Relaxed structures: R-3 BaSnF6(01-12) on Pnnm FeSe2(010)

1 cell of BaSnF6(01-12) on 2 of FeSe2(010), with [01-1-1] along [100]; the film is strained by −2.2% and −2.4% in the plane and +1.7% along its normal. The learned potential PET-MAD placed the film on the substrate, for up to three pairs of terminations. DFT then relaxed up to 6 Å on each side of the interface, with the rest of the substrate held and the rest of the film rigid, and the same atoms of each slab alone.

The interface (6 Ba, 36 F, 16 Fe, 32 Se and 6 Sn atoms), relaxed in r2SCAN+rVV10:
96
Lattice="0 4.7704 0 -7.1433 0 0 0 0 56" pbc="T T F"
Se -3.573 3.744 6.615
Se -0.001 3.744 6.615
Fe -5.359 2.478 7.516
Fe -1.788 2.478 7.516
Se -3.573 1.02 8.092
Se -0.001 1.02 8.092
Se -5.359 3.416 9.524
Se -1.788 3.416 9.524
Fe -3.573 4.764 10.277
Fe -0.001 4.764 10.277
Se -5.359 1.367 11.025
Se -1.788 1.367 11.025
Se -3.572 3.752 12.394
Se 0 3.752 12.394
Fe -5.357 2.385 13.144
Fe -1.786 2.385 13.144
Se -3.572 1.018 13.894
Se 0 1.018 13.894
Se -5.357 3.403 15.266
Se -1.786 3.403 15.266
Fe -3.572 0 16.016
Fe 0 0 16.016
Se -5.357 1.367 16.767
Se -1.786 1.367 16.767
Se -3.572 3.752 18.139
Se 0 3.752 18.139
Fe -5.357 2.385 18.889
Fe -1.786 2.385 18.889
Se -3.572 1.018 19.639
Se 0 1.018 19.639
Se -5.357 3.403 21.011
Se -1.786 3.403 21.011
Fe -3.572 0 21.761
Fe 0 0 21.761
Se -5.357 1.367 22.512
Se -1.786 1.367 22.512
Se -7.142 3.746 23.876
Se -3.57 3.752 23.887
Fe -5.349 2.379 24.636
Fe -1.79 2.38 24.64
Se -7.14 1.03 25.353
Se -3.57 1.017 25.396
Se -5.36 3.409 26.789
Se -1.78 3.423 26.786
Fe -7.136 0.062 27.373
Fe -3.579 0.055 27.476
Se -5.395 1.356 28.248
Se -1.727 1.365 28.245
F -3.596 4.147 29.457
F -6.039 3.24 30.608
F -3.104 2.138 31.041
Sn -4.24 3.702 31.275
Ba -0.591 1.316 31.469
F -5.162 0.624 31.811
F -2.671 4.566 32.141
F -0.214 3.806 32.85
F -4.666 3.118 33.136
F -2.108 2.188 33.735
F -6.704 1.529 34.099
Ba -4.186 0.708 34.55
Sn -0.622 3.096 34.648
F -1.673 4.681 35.143
F -6.259 3.996 35.528
F -3.749 3.126 36.019
F -1.06 2.411 36.44
F -5.693 1.557 36.939
F -3.15 0.889 37.316
Ba -0.62 0.084 37.841
Sn -4.191 2.469 37.841
F -5.234 4.046 38.366
F -2.692 3.386 38.743
F -0.178 2.53 39.242
F -4.632 1.814 39.663
F -2.121 0.96 40.162
F -6.722 0.292 40.539
Sn -0.619 1.872 41.064
Ba -4.192 4.258 41.064
F -1.662 3.449 41.59
F -6.264 2.789 41.966
F -3.749 1.933 42.466
F -1.06 1.217 42.886
F -5.693 0.363 43.386
F -3.139 4.418 43.767
Sn -4.173 1.242 44.261
Ba -0.612 3.647 44.388
F -5.229 2.813 44.813
F -2.68 2.13 45.175
F -0.199 1.286 45.888
F -4.587 0.567 46.084
F -2.084 4.414 46.676
F -6.686 3.769 47.067
Ba -4.21 3.039 47.422
Sn -0.614 0.568 47.711
F -1.941 1.97 48.092
F -6.059 1.322 48.415
F -1.103 4.438 49.336

The strained slab of R-3 BaSnF6(01-12) alone (6 Ba, 36 F and 6 Sn atoms), relaxed in r2SCAN+rVV10:
48
Lattice="0 4.7704 0 -7.1433 0 0 0 0 33.6" pbc="T T F"
F -3.687 4.656 6.94
F -5.87 3.03 7.87
F -2.869 2.363 8.195
Sn -4.174 3.78 8.571
Ba -0.579 1.321 8.853
F -5.233 0.588 9.206
F -2.703 4.704 9.598
F -0.209 3.781 10.167
F -4.595 3.066 10.39
F -2.101 2.212 11.08
F -6.704 1.534 11.439
Ba -4.174 0.706 11.874
Sn -0.614 3.107 11.992
F -1.646 4.699 12.489
F -6.234 3.994 12.849
F -3.731 3.132 13.366
F -1.042 2.416 13.786
F -5.675 1.563 14.286
F -3.132 0.895 14.662
Ba -0.602 0.09 15.187
Sn -4.172 2.474 15.188
F -5.215 4.052 15.713
F -2.673 3.392 16.089
F -0.159 2.535 16.589
F -4.613 1.82 17.009
F -2.103 0.966 17.509
F -6.704 0.298 17.886
Sn -0.601 1.877 18.411
Ba -4.173 4.263 18.411
F -1.643 3.455 18.936
F -6.245 2.795 19.312
F -3.731 1.938 19.812
F -1.042 1.223 20.233
F -5.675 0.369 20.732
F -3.121 4.424 21.113
Sn -4.154 1.248 21.608
Ba -0.594 3.653 21.734
F -5.21 2.819 22.16
F -2.662 2.136 22.522
F -0.181 1.291 23.234
F -4.568 0.572 23.431
F -2.066 4.42 24.023
F -6.667 3.774 24.414
Ba -4.191 3.044 24.768
Sn -0.595 0.573 25.058
F -1.923 1.975 25.439
F -6.041 1.328 25.762
F -1.084 4.444 26.682
